Relaxed surfaces of SrBi2Ta2O9 (I4/mmm)

Miller indices refer to the conventional cell with roughly a = 3.9 Å, c = 25.2 Å. A slab's termination, or an adsorbate's site, needn't be the most stable one. Unless it was free, the lattice is the bulk crystal's, which may come from another functional.

A (105) slab with NH3 added as an adsorbate (12 Bi, 3 H, 1 N, 54 O, 6 Sr and 12 Ta atoms), relaxed in r2SCAN with the first 27 atoms held:
88
Lattice="7.8095 0 0 -1.9524 15.7317 0 0 0 24.5862" pbc="T T F"
O -0.014 9.805 6.36
O -0.03 6.892 6.769
O 3.882 7.108 6.831
O 0.058 0.996 7.127
O 3.718 1.103 7.209
O 0.039 3.884 7.223
O 3.868 3.984 7.255
O 2.123 11.196 7.28
O 5.677 11.236 7.293
Ta -0.027 11.192 7.521
O 0.022 13.077 7.499
Sr 1.805 8.268 7.554
Sr 5.941 8.255 7.591
Ta 3.889 11.343 7.951
Bi 5.825 14.823 7.993
Bi 1.848 14.858 7.98
Bi 1.258 2.372 8.062
Bi 5.029 2.442 8.093
Ta -0.038 5.597 8.077
Ta 3.859 5.744 8.104
O 5.838 5.748 8.326
O 1.926 5.777 8.335
O -0.045 15.526 8.874
O 3.875 15.602 8.873
O 3.909 9.845 8.996
O 3.859 12.69 9.134
O -0.001 10.304 9.19
O 0.09 7.426 9.355
O 3.784 7.238 9.535
O 3.986 1.935 9.998
O 0.018 4.676 9.987
O 3.946 4.642 10.059
O 0.304 1.888 10.179
O 5.842 14.604 10.283
O 5.843 8.679 10.426
O 1.932 14.536 10.362
Ta -0.016 8.859 10.709
O 1.945 8.991 10.732
Ta 3.915 8.843 10.79
Sr 1.964 6.118 11.038
Bi -0.129 15.531 11.005
Bi 3.928 15.53 10.954
Sr 5.827 6.097 11.114
Bi 2.03 12.459 11.14
Bi 5.716 12.115 11.329
Ta 3.918 3.3 11.391
Ta 0.011 3.381 11.373
O 5.926 3.155 11.529
O 2.003 3.451 11.715
O 4.152 10.516 11.719
O 0.055 13.375 11.887
O 3.893 13.404 11.884
O 0.003 7.544 12.059
O -0.445 10.277 12.071
O 3.94 7.564 12.184
O -0.106 4.988 12.592
O 4.138 4.677 12.815
O 3.886 1.654 12.884
O -1.885 15.279 12.984
O 0.073 2.437 13.292
O 2.01 12.363 13.331
O 5.84 12.196 13.457
O 2.02 6.377 13.641
O 5.884 6.591 13.817
Ta 0.06 6.526 13.951
Bi 6.505 9.869 14.022
Ta 3.94 6.701 14.113
Bi 0.086 13.152 14.089
Ta 0.044 0.857 14.207
Bi 3.807 13.204 14.272
Bi 2.304 9.971 14.45
Sr 2.141 3.937 14.49
Ta 3.932 0.951 14.597
Sr 5.793 3.977 14.592
O 0.116 8.304 14.705
O 2.001 14.767 14.718
O 1.822 0.89 14.916
O 6.06 0.902 14.867
O 0.174 11.108 14.885
O 3.773 8.323 14.985
O 0.08 5.225 15.27
O 3.576 11.39 15.314
O 3.924 5.418 15.419
O 3.957 2.456 15.626
H 1.011 8.832 16.629
N 1.828 9.434 16.687
H 2.629 8.917 17.032
H 1.643 10.248 17.258

A (105) slab with NH3 added as an adsorbate (12 Bi, 3 H, 1 N, 54 O, 6 Sr and 12 Ta atoms), relaxed in r2SCAN with the first 27 atoms held:
88
Lattice="7.8095 0 0 -1.9524 15.7317 0 0 0 24.5862" pbc="T T F"
O -0.014 9.805 6.36
O -0.03 6.892 6.769
O 3.882 7.108 6.831
O 0.058 0.996 7.127
O 3.718 1.103 7.209
O 0.039 3.884 7.223
O 3.868 3.984 7.255
O 2.123 11.196 7.28
O 5.677 11.236 7.293
Ta -0.027 11.192 7.521
O 0.022 13.077 7.499
Sr 1.805 8.268 7.554
Sr 5.941 8.255 7.591
Ta 3.889 11.343 7.951
Bi 5.825 14.823 7.993
Bi 1.848 14.858 7.98
Bi 1.258 2.372 8.062
Bi 5.029 2.442 8.093
Ta -0.038 5.597 8.077
Ta 3.859 5.744 8.104
O 5.838 5.748 8.326
O 1.926 5.777 8.335
O -0.045 15.526 8.874
O 3.875 15.602 8.873
O 3.909 9.845 8.996
O 3.859 12.69 9.134
O -0.001 10.304 9.19
O 0.081 7.436 9.344
O 3.771 7.243 9.55
O 3.959 1.933 10.028
O 3.957 4.638 9.984
O -0.01 4.695 9.988
O 0.273 1.906 10.121
O 5.858 14.6 10.315
O 5.828 8.69 10.425
O 1.957 14.528 10.368
Ta -0.025 8.84 10.716
O 1.929 9.005 10.743
Ta 3.905 8.839 10.788
Sr 1.963 6.107 11.022
Bi -0.091 15.455 11.028
Bi 3.949 15.511 10.964
Sr 5.812 6.107 11.085
Bi 2.107 12.417 11.099
Ta -0.01 3.359 11.342
Ta 3.907 3.332 11.366
Bi 5.777 12.024 11.354
O 5.903 3.14 11.522
O 1.978 3.541 11.653
O 4.101 10.541 11.698
O 0.097 13.312 11.859
O 3.945 13.395 11.894
O -0.013 7.505 12.042
O -0.482 10.234 12.101
O 3.911 7.634 12.231
O -0.212 4.937 12.606
O 4.162 4.865 12.648
O 3.843 2.097 13.097
O 0.122 2.332 13.203
O 2.066 12.274 13.27
O -1.46 15.079 13.323
O 5.826 12.124 13.475
O 1.975 6.265 13.578
O 5.864 6.658 13.891
Ta 0.033 6.462 13.957
Ta 3.891 6.603 14.092
Bi -1.211 9.772 14.131
Bi 0.181 13.125 14.074
O 5.982 0.642 14.182
Bi 2.325 9.84 14.154
Bi 3.893 13.025 14.229
Ta 0.077 0.823 14.273
Sr 2.04 3.842 14.322
Sr 5.778 3.879 14.348
O 1.836 14.763 14.536
Ta 3.934 0.924 14.598
O 0.255 8.252 14.67
O 0.338 10.97 14.852
O 1.927 1.202 14.953
O 3.518 8.179 15.011
O 3.629 11.131 15.136
O 0.037 5.124 15.23
O 3.891 5.199 15.282
O 4.556 1.913 15.979
N 7.3 1.025 16.483
H 6.32 1.374 16.504
H 7.289 0.134 16.971
H 0.096 1.632 17.028

A (105) slab (12 Bi, 54 O, 6 Sr and 12 Ta atoms), relaxed in r2SCAN with the first 27 atoms held:
84
Lattice="7.8095 0 0 -1.9524 15.7317 0 0 0 24.5862" pbc="T T F"
O -0.014 9.805 6.36
O -0.03 6.892 6.769
O 3.882 7.108 6.831
O 0.058 0.996 7.127
O 3.718 1.103 7.209
O 0.039 3.884 7.223
O 3.868 3.984 7.255
O 2.123 11.196 7.28
O 5.677 11.236 7.293
Ta -0.027 11.192 7.521
O 0.022 13.077 7.499
Sr 1.805 8.268 7.554
Sr 5.941 8.255 7.591
Ta 3.889 11.343 7.951
Bi 5.825 14.823 7.993
Bi 1.848 14.858 7.98
Bi 1.258 2.372 8.062
Bi 5.029 2.442 8.093
Ta -0.038 5.597 8.077
Ta 3.859 5.744 8.104
O 5.838 5.748 8.326
O 1.926 5.777 8.335
O -0.045 15.526 8.874
O 3.875 15.602 8.873
O 3.909 9.845 8.996
O 3.859 12.69 9.134
O -0.001 10.304 9.19
O 0.088 7.433 9.343
O 3.771 7.247 9.526
O 3.945 1.962 9.98
O 0.026 4.677 9.991
O 3.938 4.659 10.064
O 0.344 1.882 10.2
O 5.848 14.599 10.275
O 5.836 8.681 10.418
O 1.942 14.543 10.365
Ta -0.021 8.849 10.708
O 1.939 8.998 10.745
Ta 3.914 8.832 10.782
Sr 1.961 6.109 11.021
Bi -0.133 15.533 11.006
Bi 3.949 15.518 10.96
Sr 5.821 6.086 11.12
Bi 2.047 12.475 11.096
Ta 3.914 3.306 11.393
Ta 0.004 3.38 11.38
Bi 5.75 12.072 11.367
O 5.926 3.122 11.462
O 2.003 3.495 11.748
O 4.123 10.493 11.756
O 0.05 13.355 11.883
O 3.916 13.393 11.889
O 0.002 7.516 12.034
O -0.472 10.244 12.093
O 3.934 7.552 12.175
O -0.187 4.978 12.606
O 4.209 4.676 12.812
O 3.888 1.655 12.86
O -1.881 15.275 12.968
O 0.054 2.429 13.289
O 2.029 12.345 13.277
O 5.846 12.176 13.486
O 2.017 6.301 13.592
Ta 0.067 6.513 13.944
O 5.886 6.69 13.883
Ta 3.914 6.703 14.111
Bi 6.58 9.819 14.102
Bi 2.321 9.948 14.112
Bi 0.149 13.145 14.093
Ta 0.041 0.845 14.199
Bi 3.848 13.121 14.258
Sr 2.141 3.918 14.528
Ta 3.949 0.937 14.566
O 0.269 8.322 14.627
O 1.965 14.749 14.635
Sr 5.79 3.995 14.652
O 0.302 11.063 14.831
O 1.816 0.887 14.895
O 6.046 0.867 14.852
O 3.584 8.323 14.938
O 3.574 11.232 15.153
O 0.086 5.222 15.267
O 3.913 5.42 15.413
O 3.952 2.438 15.605

A (105) slab (12 Bi, 54 O, 6 Sr and 12 Ta atoms), relaxed in r2SCAN with the first 30 atoms held:
84
Lattice="7.8095 0 0 -1.9524 15.7317 0 0 0 24.5862" pbc="T T F"
O 0 7.251 10.762
O 3.905 7.251 10.762
O 0 4.543 11.109
O 3.905 4.543 11.109
O 0 1.687 11.339
O 3.905 1.687 11.339
O 1.952 14.511 11.528
O 5.857 14.511 11.528
O 1.952 8.748 11.946
O 5.857 8.748 11.946
Ta 0 8.919 12.082
Ta 3.905 8.919 12.082
Sr 1.952 6.04 12.293
Sr 5.857 6.04 12.293
Bi 1.952 12.342 12.301
Bi 5.857 12.342 12.301
Bi 0 15.469 12.285
Bi 3.905 15.469 12.285
Ta 0 3.161 12.505
Ta 3.905 3.161 12.505
O 1.952 3.331 12.64
O 5.857 3.331 12.64
O 0 13.3 13.059
O 3.905 13.3 13.059
O 0 10.392 13.247
O 3.905 10.392 13.247
O 0 7.537 13.477
O 3.905 7.537 13.477
O 0 4.828 13.824
O 3.905 4.828 13.824
O -0.021 9.807 7.606
O -0.029 6.892 8.02
O 3.88 7.108 8.081
O 0.061 0.993 8.376
O 3.719 1.103 8.461
O 0.042 3.882 8.473
O 3.867 3.983 8.505
O 2.118 11.198 8.532
O 5.674 11.232 8.546
O 0.01 13.077 8.744
Sr 1.805 8.267 8.813
Sr 5.942 8.257 8.838
Ta -0.022 11.192 8.769
Ta 3.888 11.343 9.2
Bi 5.826 14.82 9.242
Bi 1.851 14.859 9.23
Bi 1.262 2.369 9.31
Bi 5.03 2.442 9.345
Ta -0.037 5.595 9.326
Ta 3.86 5.744 9.353
O 5.838 5.747 9.576
O 1.926 5.778 9.587
O -0.044 15.524 10.124
O 3.872 15.603 10.122
O 3.907 9.846 10.246
O 0 10.3 10.438
O 3.866 12.691 10.382
O 3.905 1.78 14.149
O 5.896 15.12 14.204
O -0.002 2.234 14.34
O 5.889 12.208 14.464
O 1.997 12.288 14.462
O 1.979 6.302 15
O 5.876 6.333 15.01
Ta 0.045 6.336 15.233
Bi -1.126 9.638 15.242
Ta 3.942 6.484 15.26
Bi 2.643 9.711 15.276
Bi 3.936 12.992 15.344
Ta 0.017 0.737 15.386
Bi 0.101 12.953 15.356
Sr 5.772 3.822 15.748
Ta 3.927 0.887 15.817
Sr 2.099 3.812 15.773
O 1.943 14.734 15.842
O 6.04 0.847 16.04
O 1.786 0.881 16.054
O 0.038 8.097 16.081
O 3.863 8.198 16.113
O 0.186 10.977 16.126
O 3.844 11.086 16.21
O 0.025 4.971 16.505
O 3.934 5.187 16.566
O 3.926 2.272 16.98

A (105) slab (12 Bi, 54 O, 6 Sr and 12 Ta atoms), relaxed in r2SCAN with the first 45 atoms held:
84
Lattice="7.8095 0 0 -1.9524 15.7317 0 0 0 24.5862" pbc="T T F"
O -0.021 9.807 6.356
O -0.029 6.892 6.77
O 3.88 7.108 6.831
O 0.061 0.993 7.126
O 3.719 1.103 7.211
O 0.042 3.882 7.223
O 3.867 3.983 7.255
O 2.118 11.198 7.282
O 5.674 11.232 7.296
Ta -0.022 11.192 7.519
O 0.01 13.077 7.494
Sr 1.805 8.267 7.563
Sr 5.942 8.257 7.588
Ta 3.888 11.343 7.95
Bi 5.826 14.82 7.992
Bi 1.851 14.859 7.98
Bi 1.262 2.369 8.06
Bi 5.03 2.442 8.095
Ta -0.037 5.595 8.076
Ta 3.86 5.744 8.103
O 5.838 5.747 8.326
O 1.926 5.778 8.337
O -0.044 15.524 8.874
O 3.872 15.603 8.872
O 3.907 9.846 8.996
O 3.866 12.691 9.132
O 0 10.3 9.188
O 0 7.251 9.512
O 3.905 7.251 9.512
O 0 4.543 9.859
O 3.905 4.543 9.859
O 0 1.687 10.089
O 3.905 1.687 10.089
O 1.952 14.511 10.278
O 5.857 14.511 10.278
O 1.952 8.748 10.696
O 5.857 8.748 10.696
Ta 0 8.919 10.832
Ta 3.905 8.919 10.832
Sr 1.952 6.04 11.043
Sr 5.857 6.04 11.043
Bi 0 15.469 11.035
Bi 3.905 15.469 11.035
Bi 1.952 12.342 11.051
Bi 5.857 12.342 11.051
Ta -0.04 3.272 11.246
Ta 3.866 3.24 11.27
O 5.846 3.21 11.476
O 1.931 3.252 11.492
O 0.018 13.31 11.688
O 3.883 13.306 11.767
O 3.742 10.421 11.986
O 3.893 7.544 12.139
O -0.123 10.354 12.111
O -0.015 7.602 12.156
O -0.041 4.947 12.456
O 3.927 4.654 12.691
O 3.875 1.672 12.87
O 5.902 15.225 12.937
O -0.003 2.379 13.19
O 1.971 12.341 13.212
O 5.879 12.272 13.205
O 1.974 6.348 13.654
O 5.841 6.412 13.698
Ta 0.019 6.445 13.93
Ta 3.911 6.612 14.025
Bi -1.181 9.813 14.033
Bi 2.558 9.882 14.011
Ta 0.008 0.826 14.146
Bi 0.108 13.08 14.079
Bi 3.921 13.108 14.065
Sr 2.096 3.869 14.505
Sr 5.731 3.889 14.479
Ta 3.915 0.915 14.559
O 1.92 14.736 14.591
O 6.024 0.855 14.809
O 0.024 8.188 14.75
O 3.809 8.31 14.817
O 1.771 0.9 14.853
O 0.173 11.12 14.916
O 3.816 11.207 14.944
O 0.008 5.076 15.183
O 3.906 5.351 15.344
O 3.919 2.396 15.623

A (105) slab with CO added as an adsorbate (12 Bi, 1 C, 55 O, 6 Sr and 12 Ta atoms), relaxed in r2SCAN with the first 45 atoms held:
86
Lattice="7.8095 0 0 -1.9524 15.7317 0 0 0 24.5862" pbc="T T F"
O -0.021 9.807 6.356
O -0.029 6.892 6.77
O 3.88 7.108 6.831
O 0.061 0.993 7.126
O 3.719 1.103 7.211
O 0.042 3.882 7.223
O 3.867 3.983 7.255
O 2.118 11.198 7.282
O 5.674 11.232 7.296
Ta -0.022 11.192 7.519
O 0.01 13.077 7.494
Sr 1.805 8.267 7.563
Sr 5.942 8.257 7.588
Ta 3.888 11.343 7.95
Bi 5.826 14.82 7.992
Bi 1.851 14.859 7.98
Bi 1.262 2.369 8.06
Bi 5.03 2.442 8.095
Ta -0.037 5.595 8.076
Ta 3.86 5.744 8.103
O 5.838 5.747 8.326
O 1.926 5.778 8.337
O -0.044 15.524 8.874
O 3.872 15.603 8.872
O 3.907 9.846 8.996
O 3.866 12.691 9.132
O 0 10.3 9.188
O 0 7.251 9.512
O 3.905 7.251 9.512
O 0 4.543 9.859
O 3.905 4.543 9.859
O 0 1.687 10.089
O 3.905 1.687 10.089
O 1.952 14.511 10.278
O 5.857 14.511 10.278
O 1.952 8.748 10.696
O 5.857 8.748 10.696
Ta 0 8.919 10.832
Ta 3.905 8.919 10.832
Sr 1.952 6.04 11.043
Sr 5.857 6.04 11.043
Bi 0 15.469 11.035
Bi 3.905 15.469 11.035
Bi 1.952 12.342 11.051
Bi 5.857 12.342 11.051
Ta 3.866 3.24 11.271
Ta -0.039 3.267 11.254
O 5.845 3.222 11.474
O 1.932 3.266 11.495
O 0.016 13.309 11.689
O 3.883 13.307 11.766
O 3.742 10.429 11.979
O 3.893 7.554 12.143
O -0.123 10.358 12.109
O -0.016 7.605 12.16
O -0.042 4.942 12.465
O 3.93 4.678 12.681
O 3.876 1.717 12.849
O 5.915 15.182 12.984
O -0.009 2.337 13.174
O 1.969 12.341 13.211
O 5.876 12.27 13.207
O 1.973 6.346 13.652
O 5.846 6.415 13.7
Ta 0.022 6.437 13.934
Ta 3.914 6.593 14.023
Bi -1.175 9.797 14.031
Bi 2.566 9.856 14.007
Bi 0.105 13.071 14.073
Bi 3.917 13.091 14.058
Ta 0.01 0.795 14.176
Sr 5.743 3.871 14.445
Ta 3.913 0.947 14.539
Sr 2.091 3.85 14.471
O 1.907 14.765 14.591
O 5.985 0.915 14.745
O 1.813 0.988 14.796
O 0.033 8.184 14.757
O 3.808 8.296 14.82
O 0.166 11.115 14.919
O 3.815 11.192 14.941
O 0.012 5.068 15.185
O 3.908 5.335 15.339
O 3.929 2.41 15.628
C -1.887 15.298 16.357
O -1.811 14.956 17.424

A (105) slab with CO added as an adsorbate (12 Bi, 1 C, 55 O, 6 Sr and 12 Ta atoms), relaxed in r2SCAN with the first 45 atoms held:
86
Lattice="7.8095 0 0 -1.9524 15.7317 0 0 0 24.5862" pbc="T T F"
O -0.021 9.807 6.356
O -0.029 6.892 6.77
O 3.88 7.108 6.831
O 0.061 0.993 7.126
O 3.719 1.103 7.211
O 0.042 3.882 7.223
O 3.867 3.983 7.255
O 2.118 11.198 7.282
O 5.674 11.232 7.296
Ta -0.022 11.192 7.519
O 0.01 13.077 7.494
Sr 1.805 8.267 7.563
Sr 5.942 8.257 7.588
Ta 3.888 11.343 7.95
Bi 5.826 14.82 7.992
Bi 1.851 14.859 7.98
Bi 1.262 2.369 8.06
Bi 5.03 2.442 8.095
Ta -0.037 5.595 8.076
Ta 3.86 5.744 8.103
O 5.838 5.747 8.326
O 1.926 5.778 8.337
O -0.044 15.524 8.874
O 3.872 15.603 8.872
O 3.907 9.846 8.996
O 3.866 12.691 9.132
O 0 10.3 9.188
O 0 7.251 9.512
O 3.905 7.251 9.512
O 0 4.543 9.859
O 3.905 4.543 9.859
O 0 1.687 10.089
O 3.905 1.687 10.089
O 1.952 14.511 10.278
O 5.857 14.511 10.278
O 1.952 8.748 10.696
O 5.857 8.748 10.696
Ta 0 8.919 10.832
Ta 3.905 8.919 10.832
Sr 1.952 6.04 11.043
Sr 5.857 6.04 11.043
Bi 0 15.469 11.035
Bi 3.905 15.469 11.035
Bi 1.952 12.342 11.051
Bi 5.857 12.342 11.051
Ta -0.038 3.272 11.247
Ta 3.865 3.241 11.271
O 5.847 3.206 11.485
O 1.933 3.253 11.484
O 0.017 13.309 11.682
O 3.882 13.306 11.77
O 3.745 10.421 11.989
O 3.886 7.546 12.139
O -0.125 10.352 12.111
O -0.013 7.601 12.155
O -0.044 4.944 12.457
O 3.927 4.666 12.684
O 3.881 1.689 12.883
O 5.916 15.22 12.935
O 0.015 2.375 13.19
O 1.963 12.336 13.212
O 5.891 12.271 13.206
O 1.97 6.341 13.664
O 5.838 6.417 13.686
Ta 0.014 6.446 13.929
Ta 3.91 6.601 14.022
Bi -1.192 9.805 14.027
Bi 2.56 9.875 14.008
Ta 0.023 0.82 14.145
Bi 0.088 13.064 14.073
Bi 3.902 13.115 14.071
Sr 5.737 3.871 14.446
Sr 2.081 3.871 14.542
Ta 3.899 0.91 14.564
O 1.969 14.733 14.585
O 6.053 0.843 14.803
O 0.017 8.189 14.752
O 3.809 8.302 14.814
O 1.8 0.893 14.858
O 0.155 11.115 14.918
O 3.806 11.207 14.946
O -0.014 5.083 15.184
O 3.916 5.341 15.346
O 3.982 2.371 15.651
C 2.137 3.553 17.442
O 2.496 3.487 18.505

A (105) slab with CO added as an adsorbate (12 Bi, 1 C, 55 O, 6 Sr and 12 Ta atoms), relaxed in r2SCAN with the first 45 atoms held:
86
Lattice="7.8095 0 0 -1.9524 15.7317 0 0 0 24.5862" pbc="T T F"
O -0.021 9.807 6.356
O -0.029 6.892 6.77
O 3.88 7.108 6.831
O 0.061 0.993 7.126
O 3.719 1.103 7.211
O 0.042 3.882 7.223
O 3.867 3.983 7.255
O 2.118 11.198 7.282
O 5.674 11.232 7.296
Ta -0.022 11.192 7.519
O 0.01 13.077 7.494
Sr 1.805 8.267 7.563
Sr 5.942 8.257 7.588
Ta 3.888 11.343 7.95
Bi 5.826 14.82 7.992
Bi 1.851 14.859 7.98
Bi 1.262 2.369 8.06
Bi 5.03 2.442 8.095
Ta -0.037 5.595 8.076
Ta 3.86 5.744 8.103
O 5.838 5.747 8.326
O 1.926 5.778 8.337
O -0.044 15.524 8.874
O 3.872 15.603 8.872
O 3.907 9.846 8.996
O 3.866 12.691 9.132
O 0 10.3 9.188
O 0 7.251 9.512
O 3.905 7.251 9.512
O 0 4.543 9.859
O 3.905 4.543 9.859
O 0 1.687 10.089
O 3.905 1.687 10.089
O 1.952 14.511 10.278
O 5.857 14.511 10.278
O 1.952 8.748 10.696
O 5.857 8.748 10.696
Ta 0 8.919 10.832
Ta 3.905 8.919 10.832
Sr 1.952 6.04 11.043
Sr 5.857 6.04 11.043
Bi 0 15.469 11.035
Bi 3.905 15.469 11.035
Bi 1.952 12.342 11.051
Bi 5.857 12.342 11.051
Ta -0.027 3.246 11.226
Ta 3.864 3.252 11.267
O 1.926 3.208 11.439
O 5.854 3.289 11.524
O 3.86 10.612 11.62
O 0.005 13.338 11.76
O 3.826 13.375 11.787
O 0.244 10.336 12.114
O 0.021 7.593 12.156
O 3.9 7.592 12.216
O 0.097 4.962 12.491
O 3.815 4.669 12.669
O 3.873 1.733 12.904
O 5.848 15.167 13.01
O 0.009 2.339 13.156
O 5.843 12.134 13.176
O 1.899 12.218 13.299
O 5.848 6.319 13.639
O 1.964 6.544 13.823
Ta -0.009 6.408 13.911
Bi 1.384 9.724 13.919
Ta 3.938 6.662 14.077
Bi -0.175 12.913 14.108
Bi 3.619 13.279 14.098
Ta -0.007 0.814 14.162
Bi 5.801 9.655 14.266
Sr 2.096 3.919 14.498
Sr 5.707 3.855 14.471
O 2.021 14.756 14.518
Ta 3.837 0.951 14.571
O -0.133 8.263 14.701
O 6.036 0.897 14.829
O 1.795 0.882 14.853
O 0 10.936 14.87
O 4.228 8.236 15
O -0.015 5.07 15.189
O 3.921 5.312 15.321
O 3.639 11.3 15.331
O 3.936 2.405 15.646
C 4.9 11.297 15.662
O 5.484 12.303 16.07

A (105) slab with CO added as an adsorbate (12 Bi, 1 C, 55 O, 6 Sr and 12 Ta atoms), relaxed in r2SCAN with the first 45 atoms held:
86
Lattice="7.8095 0 0 -1.9524 15.7317 0 0 0 24.5862" pbc="T T F"
O -0.021 9.807 6.356
O -0.029 6.892 6.77
O 3.88 7.108 6.831
O 0.061 0.993 7.126
O 3.719 1.103 7.211
O 0.042 3.882 7.223
O 3.867 3.983 7.255
O 2.118 11.198 7.282
O 5.674 11.232 7.296
Ta -0.022 11.192 7.519
O 0.01 13.077 7.494
Sr 1.805 8.267 7.563
Sr 5.942 8.257 7.588
Ta 3.888 11.343 7.95
Bi 5.826 14.82 7.992
Bi 1.851 14.859 7.98
Bi 1.262 2.369 8.06
Bi 5.03 2.442 8.095
Ta -0.037 5.595 8.076
Ta 3.86 5.744 8.103
O 5.838 5.747 8.326
O 1.926 5.778 8.337
O -0.044 15.524 8.874
O 3.872 15.603 8.872
O 3.907 9.846 8.996
O 3.866 12.691 9.132
O 0 10.3 9.188
O 0 7.251 9.512
O 3.905 7.251 9.512
O 0 4.543 9.859
O 3.905 4.543 9.859
O 0 1.687 10.089
O 3.905 1.687 10.089
O 1.952 14.511 10.278
O 5.857 14.511 10.278
O 1.952 8.748 10.696
O 5.857 8.748 10.696
Ta 0 8.919 10.832
Ta 3.905 8.919 10.832
Sr 1.952 6.04 11.043
Sr 5.857 6.04 11.043
Bi 0 15.469 11.035
Bi 3.905 15.469 11.035
Bi 1.952 12.342 11.051
Bi 5.857 12.342 11.051
Ta -0.037 3.242 11.22
Ta 3.867 3.242 11.268
O 5.856 3.232 11.475
O 1.93 3.257 11.489
O 3.998 10.619 11.618
O 0.024 13.358 11.767
O 3.865 13.351 11.8
O -0.278 10.461 11.984
O 3.909 7.566 12.192
O 0 7.703 12.266
O -0.01 4.992 12.435
O 3.932 4.664 12.67
O 3.886 1.715 12.919
O 5.897 15.193 12.951
O -0.006 2.366 13.156
O 5.829 12.208 13.239
O 1.946 12.329 13.241
O 1.979 6.34 13.704
O 5.878 6.386 13.732
Bi 6.297 10.13 13.836
Ta 0.024 6.325 13.916
Ta 3.937 6.571 14.04
Ta 0.007 0.816 14.129
Bi 3.839 13.005 14.107
Bi 0.138 13.151 14.089
Bi 2.356 9.64 14.336
Sr 2.136 3.803 14.522
Sr 5.711 3.81 14.509
Ta 3.929 0.895 14.588
O 1.911 14.717 14.651
O 1.768 0.897 14.83
O 6.024 0.866 14.804
O -0.005 11.143 14.837
O 3.852 8.187 14.93
O 3.877 11.057 14.89
O 0.022 4.94 15.135
O 0.091 8.014 15.074
O 3.931 5.253 15.319
O 3.907 2.327 15.699
C 0.939 8.653 15.959
O 0.813 8.612 17.138

A (105) slab (12 Bi, 54 O, 6 Sr and 12 Ta atoms), relaxed in r2SCAN with the first 45 atoms held:
84
Lattice="7.8095 0 0 -1.9524 15.7317 0 0 0 24.5862" pbc="T T F"
O -0.021 9.807 6.356
O -0.029 6.892 6.77
O 3.88 7.108 6.831
O 0.061 0.993 7.126
O 3.719 1.103 7.211
O 0.042 3.882 7.223
O 3.867 3.983 7.255
O 2.118 11.198 7.282
O 5.674 11.232 7.296
Ta -0.022 11.192 7.519
O 0.01 13.077 7.494
Sr 1.805 8.267 7.563
Sr 5.942 8.257 7.588
Ta 3.888 11.343 7.95
Bi 5.826 14.82 7.992
Bi 1.851 14.859 7.98
Bi 1.262 2.369 8.06
Bi 5.03 2.442 8.095
Ta -0.037 5.595 8.076
Ta 3.86 5.744 8.103
O 5.838 5.747 8.326
O 1.926 5.778 8.337
O -0.044 15.524 8.874
O 3.872 15.603 8.872
O 3.907 9.846 8.996
O 3.866 12.691 9.132
O 0 10.3 9.188
O 0 7.251 9.512
O 3.905 7.251 9.512
O 0 4.543 9.859
O 3.905 4.543 9.859
O 0 1.687 10.089
O 3.905 1.687 10.089
O 1.952 14.511 10.278
O 5.857 14.511 10.278
O 1.952 8.748 10.696
O 5.857 8.748 10.696
Ta 0 8.919 10.832
Ta 3.905 8.919 10.832
Sr 1.952 6.04 11.043
Sr 5.857 6.04 11.043
Bi 0 15.469 11.035
Bi 3.905 15.469 11.035
Bi 1.952 12.342 11.051
Bi 5.857 12.342 11.051
Ta -0.038 3.271 11.246
Ta 3.863 3.239 11.27
O 1.929 3.232 11.476
O 5.844 3.226 11.489
O 0.008 13.305 11.66
O 3.861 13.31 11.78
O 4.032 10.405 12.02
O 3.911 7.532 12.125
O 0.15 10.357 12.103
O 0.013 7.608 12.164
O -0.007 4.949 12.452
O 3.888 4.643 12.697
O 3.868 1.663 12.877
O 5.879 15.223 12.939
O -0.002 2.379 13.189
O 5.854 12.271 13.189
O 1.889 12.357 13.229
O 1.956 6.388 13.675
O 5.822 6.375 13.668
Ta -0.032 6.437 13.931
Ta 3.88 6.632 14.022
Bi 1.216 9.744 14.037
Bi 5.156 9.991 14.021
Ta -0.007 0.827 14.146
Bi -0.037 13.035 14.078
Bi 3.732 13.192 14.087
Sr 2.078 3.894 14.494
Sr 5.697 3.885 14.488
Ta 3.871 0.923 14.574
O 1.951 14.741 14.642
O 6.02 0.87 14.811
O 0.013 8.163 14.784
O 3.913 8.341 14.782
O 1.769 0.888 14.851
O 3.801 11.241 14.925
O -0.035 11.126 14.954
O -0.018 5.068 15.182
O 3.89 5.373 15.346
O 3.913 2.407 15.628
